Relaxed structures: I41/amd Mo2N(001) on Fm-3m MgO(100)

5 cells of Mo2N(001) on 10 of MgO(100), with [2-10] along [01-2]; the film is strained by −1.7% and −1.7% in the plane and +3.8% along its normal. The learned potential PET-MAD placed the film on the substrate, for up to three pairs of terminations. DFT then relaxed up to 6 Å on each side of the interface, with the rest of the substrate held and the rest of the film rigid, and the same atoms of each slab alone.

The interface (90 Mg, 60 Mo, 30 N and 90 O atoms), relaxed in r2SCAN+rVV10:
270
Lattice="2.9591 8.8772 0 -8.8772 2.9591 0 0 0 43.2" pbc="T T F"
O -4.441 1.479 6.677
O -1.482 1.479 6.677
Mg -5.921 2.959 6.693
Mg -2.962 2.959 6.693
Mg -0.003 2.959 6.693
O -7.4 4.438 6.677
O -4.441 4.438 6.677
O -1.482 4.438 6.677
O 1.477 4.438 6.677
Mg -5.921 5.918 6.693
Mg -2.962 5.918 6.693
Mg -0.003 5.918 6.693
O -4.441 7.397 6.677
O -1.482 7.397 6.677
O 1.477 7.397 6.677
Mg -5.921 8.877 6.693
Mg -2.962 8.877 6.693
Mg -0.003 8.877 6.693
Mg 2.956 8.877 6.693
O -4.441 10.357 6.677
Mg -4.441 1.479 8.781
Mg -1.482 1.479 8.781
O -5.921 2.959 8.8
O -2.962 2.959 8.8
O -0.003 2.958 8.8
Mg -7.4 4.439 8.781
Mg -4.441 4.439 8.781
Mg -1.482 4.439 8.781
Mg 1.477 4.439 8.781
O -5.921 5.918 8.8
O -2.962 5.918 8.8
O -0.003 5.918 8.8
Mg -4.441 7.397 8.781
Mg -1.482 7.397 8.781
Mg 1.477 7.397 8.781
O -5.921 8.877 8.8
O -2.962 8.877 8.8
O -0.003 8.877 8.8
O 2.956 8.877 8.8
Mg -4.441 10.357 8.781
O -1.481 1.479 10.893
Mg -5.92 2.959 10.876
Mg -2.961 2.959 10.876
Mg -0.002 2.959 10.876
O -7.399 4.438 10.893
O -4.44 4.438 10.893
O -1.481 4.438 10.893
O 1.478 4.438 10.893
Mg -5.92 5.918 10.876
Mg -2.961 5.918 10.876
Mg -0.002 5.918 10.876
O -4.44 7.397 10.893
O -1.481 7.397 10.893
O 1.478 7.397 10.893
Mg -5.92 8.877 10.876
Mg -2.961 8.877 10.876
Mg -0.002 8.877 10.876
Mg 2.957 8.877 10.876
O -4.44 10.356 10.893
O -1.481 10.356 10.893
O 0 0 12.976
Mg -4.439 1.48 12.976
Mg -1.48 1.48 12.976
O -5.918 2.959 12.976
O -2.959 2.959 12.976
O 0 2.959 12.976
Mg -7.398 4.439 12.976
Mg -4.439 4.439 12.976
Mg -1.48 4.439 12.976
Mg 1.48 4.439 12.976
O -5.918 5.918 12.976
O -2.959 5.918 12.976
O 0 5.918 12.976
Mg -4.439 7.398 12.976
Mg -1.479 7.398 12.976
Mg 1.48 7.398 12.976
O -5.918 8.877 12.976
O -2.959 8.877 12.976
O 0 8.877 12.976
Mg -4.439 10.357 12.976
Mg 0 0 15.068
O -4.439 1.48 15.068
O -1.48 1.48 15.068
Mg -5.918 2.959 15.068
Mg -2.959 2.959 15.068
Mg 0 2.959 15.068
O -7.398 4.439 15.068
O -4.439 4.439 15.068
O -1.48 4.439 15.068
O 1.48 4.439 15.068
Mg -5.918 5.918 15.068
Mg -2.959 5.918 15.068
Mg 0 5.918 15.068
O -4.439 7.398 15.068
O -1.479 7.398 15.068
O 1.48 7.398 15.068
Mg -5.918 8.877 15.068
Mg -2.959 8.877 15.068
Mg 0 8.877 15.068
O -4.439 10.357 15.068
O 0 0 17.16
Mg -4.439 1.479 17.16
Mg -1.48 1.48 17.16
O -5.918 2.959 17.16
O -2.959 2.959 17.16
O 0 2.959 17.16
Mg -7.398 4.439 17.16
Mg -4.439 4.439 17.16
Mg -1.48 4.439 17.16
Mg 1.48 4.439 17.16
O -5.918 5.918 17.16
O -2.959 5.918 17.16
O 0 5.918 17.16
Mg -4.439 7.398 17.16
Mg -1.479 7.398 17.16
Mg 1.48 7.398 17.16
O -5.918 8.877 17.16
O -2.959 8.877 17.16
O 0 8.877 17.16
Mg -4.439 10.357 17.16
Mg 0 0.003 19.262
O -4.439 1.485 19.266
O -1.482 1.481 19.269
Mg -5.917 2.962 19.265
Mg -2.962 2.96 19.266
Mg -0.003 2.959 19.264
O -7.398 4.438 19.26
O -4.442 4.439 19.264
O -1.479 4.435 19.265
O 1.477 4.436 19.262
Mg -5.92 5.914 19.262
Mg -2.959 5.914 19.262
Mg -0.003 5.918 19.262
O -4.442 7.394 19.261
O -1.481 7.396 19.256
O 1.479 7.402 19.258
Mg -5.92 8.879 19.258
Mg -2.957 8.88 19.259
Mg 0 8.878 19.264
O -4.435 10.363 19.262
Mg -1.495 7.401 21.35
O -5.932 8.886 21.331
O -2.944 8.882 21.342
Mg -4.433 1.481 21.376
Mg -1.486 1.49 21.383
O -8.864 2.971 21.37
O -5.924 2.985 21.402
O -2.977 2.966 21.372
O 0.011 2.954 21.373
Mg -7.411 4.445 21.354
Mg -4.431 4.444 21.375
Mg -1.487 4.418 21.376
O -5.931 5.889 21.376
O -2.955 5.91 21.361
O -0.012 5.929 21.366
Mg -7.394 7.398 21.362
Mg -4.445 7.406 21.352
Mg 1.493 7.402 21.355
O -0.002 8.859 21.366
Mg -4.439 10.346 21.363
O -1.491 1.481 23.437
Mg -0.021 5.923 23.414
O -7.388 7.415 23.431
O -4.449 7.413 23.364
O -4.433 10.328 23.425
Mg -0.004 0.002 23.472
Mg -2.977 2.94 23.54
Mg -5.937 2.953 23.479
Mg 0.002 2.988 23.516
O -1.481 4.412 23.482
Mg -5.901 5.934 23.476
Mg -2.96 5.938 23.458
O -1.516 7.39 23.528
O 1.504 7.41 23.49
Mg 0.021 8.847 23.452
Mg -5.926 8.867 23.465
Mg -2.961 8.885 23.461
O -1.47 10.344 23.474
O -4.424 4.485 23.581
O -7.44 4.44 23.68
N -3.52 2.924 25.963
N 0.591 3.545 25.991
N 0.025 7.683 26.039
N -4.698 11.247 26.048
N -4.138 7.08 26.078
Mo -7.859 4.443 26.196
Mo -3.947 4.948 26.235
Mo -2.044 7.366 26.286
Mo 2.083 7.932 26.337
Mo -4.423 9.189 26.31
Mo -0.332 9.774 26.329
Mo -1.468 3.298 26.38
Mo 0.37 5.599 26.37
Mo -6.209 6.867 26.386
Mo -5.592 2.588 26.453
Mo -1.157 1.166 27.975
Mo -5.915 4.729 28.016
Mo -1.769 5.328 28.005
Mo -6.501 8.899 28.077
Mo -2.332 9.396 28.057
Mo -3.522 2.977 28.169
Mo 0.602 3.526 28.169
Mo -4.121 7.091 28.188
Mo 0.014 7.696 28.189
Mo -4.739 11.242 28.188
N -7.985 4.43 28.327
N -3.827 5.03 28.332
N 0.298 5.613 28.387
N -4.42 9.163 28.366
N -0.262 9.773 28.361
N -1.17 1.186 30.152
N -5.908 4.728 30.162
N -1.766 5.319 30.17
N -6.501 8.872 30.199
N -2.347 9.471 30.188
Mo -5.608 2.669 30.35
Mo -1.462 3.246 30.347
Mo -6.193 6.789 30.349
Mo -2.045 7.389 30.349
Mo 2.071 8.002 30.343
Mo -7.981 4.443 30.47
Mo -3.84 5.05 30.475
Mo 0.302 5.634 30.502
Mo -4.427 9.18 30.487
Mo -0.28 9.774 30.494
Mo -3.541 2.971 32.211
Mo 0.601 3.563 32.211
Mo -4.133 7.114 32.211
Mo 0.01 7.705 32.211
Mo -4.725 11.256 32.211
Mo -1.178 1.179 32.297
Mo -5.913 4.73 32.297
Mo -1.77 5.322 32.297
Mo -6.505 8.873 32.297
Mo -2.362 9.464 32.297
N -5.61 2.654 32.47
N -1.468 3.245 32.47
N -6.202 6.796 32.47
N -2.06 7.388 32.47
N 2.083 7.98 32.47
N -3.536 2.944 34.322
N 0.606 3.536 34.322
N -4.128 7.087 34.322
N 0.015 7.679 34.322
N -4.72 11.23 34.322
Mo -7.963 4.438 34.457
Mo -3.82 5.03 34.457
Mo 0.323 5.621 34.457
Mo -4.412 9.172 34.457
Mo -0.269 9.764 34.457
Mo -5.613 2.669 34.592
Mo -1.47 3.261 34.592
Mo -6.205 6.812 34.592
Mo -2.062 7.404 34.592
Mo 2.081 7.996 34.592
Mo -1.149 1.135 36.315
Mo -3.592 2.995 36.338
Mo 0.551 3.587 36.338
Mo -5.883 4.686 36.315
Mo -1.741 5.277 36.315
Mo -4.184 7.138 36.338
Mo -0.041 7.73 36.338
Mo -6.475 8.828 36.315
Mo -2.333 9.42 36.315
Mo -4.776 11.281 36.338
N -7.959 4.487 36.66
N -3.816 5.079 36.66
N 0.326 5.671 36.66
N -4.408 9.222 36.66
N -0.265 9.814 36.66

The strained slab of I41/amd Mo2N(001) alone (60 Mo and 30 N atoms), relaxed in r2SCAN+rVV10:
90
Lattice="2.9591 8.8772 0 -8.8772 2.9591 0 0 0 24" pbc="T T F"
N -3.566 2.983 6.644
N 0.577 3.574 6.644
N -4.158 7.125 6.644
N -0.015 7.717 6.644
N -4.749 11.268 6.644
Mo -5.638 2.683 7.034
Mo -1.495 3.274 7.035
Mo -8.014 4.46 6.962
Mo -3.871 5.052 6.962
Mo 0.272 5.644 6.962
Mo -6.229 6.825 7.035
Mo -2.087 7.417 7.035
Mo 2.056 8.009 7.035
Mo -4.463 9.195 6.962
Mo -0.32 9.787 6.962
Mo -1.2 1.205 8.691
Mo -5.935 4.756 8.69
Mo -1.792 5.348 8.691
Mo -6.527 8.899 8.691
Mo -2.384 9.491 8.691
Mo -3.565 2.981 8.841
Mo 0.578 3.573 8.841
Mo -4.157 7.124 8.841
Mo -0.014 7.716 8.842
Mo -4.748 11.267 8.841
N -8.005 4.461 9.006
N -3.863 5.052 9.006
N 0.28 5.644 9.007
N -4.455 9.195 9.006
N -0.312 9.787 9.007
N -1.2 1.206 10.838
N -5.935 4.756 10.838
N -1.792 5.348 10.838
N -6.527 8.899 10.838
N -2.384 9.491 10.838
Mo -5.639 2.685 11.007
Mo -1.496 3.277 11.007
Mo -6.231 6.828 11.007
Mo -2.088 7.42 11.007
Mo 2.054 8.011 11.007
Mo -8.008 4.464 11.149
Mo -3.865 5.056 11.149
Mo 0.278 5.648 11.149
Mo -4.457 9.199 11.149
Mo -0.314 9.79 11.149
Mo -3.569 2.989 12.873
Mo 0.574 3.581 12.873
Mo -4.161 7.132 12.873
Mo -0.018 7.723 12.873
Mo -4.753 11.274 12.873
Mo -1.206 1.197 12.959
Mo -5.941 4.748 12.959
Mo -1.798 5.34 12.959
Mo -6.532 8.89 12.959
Mo -2.39 9.482 12.959
N -5.638 2.672 13.132
N -1.496 3.263 13.132
N -6.23 6.814 13.132
N -2.087 7.406 13.132
N 2.055 7.998 13.132
N -3.564 2.962 14.985
N 0.579 3.554 14.985
N -4.156 7.105 14.985
N -0.013 7.697 14.985
N -4.748 11.248 14.985
Mo -7.99 4.456 15.12
Mo -3.847 5.048 15.12
Mo 0.295 5.639 15.12
Mo -4.439 9.19 15.12
Mo -0.297 9.782 15.12
Mo -5.641 2.687 15.254
Mo -1.498 3.279 15.254
Mo -6.232 6.83 15.254
Mo -2.09 7.422 15.254
Mo 2.053 8.014 15.254
Mo -1.177 1.153 16.978
Mo -3.62 3.013 17
Mo 0.523 3.605 17
Mo -5.911 4.704 16.978
Mo -1.768 5.295 16.978
Mo -4.211 7.156 17
Mo -0.069 7.748 17
Mo -6.503 8.846 16.978
Mo -2.36 9.438 16.978
Mo -4.803 11.299 17
N -7.987 4.505 17.323
N -3.844 5.097 17.323
N 0.299 5.689 17.323
N -4.436 9.24 17.323
N -0.293 9.832 17.323
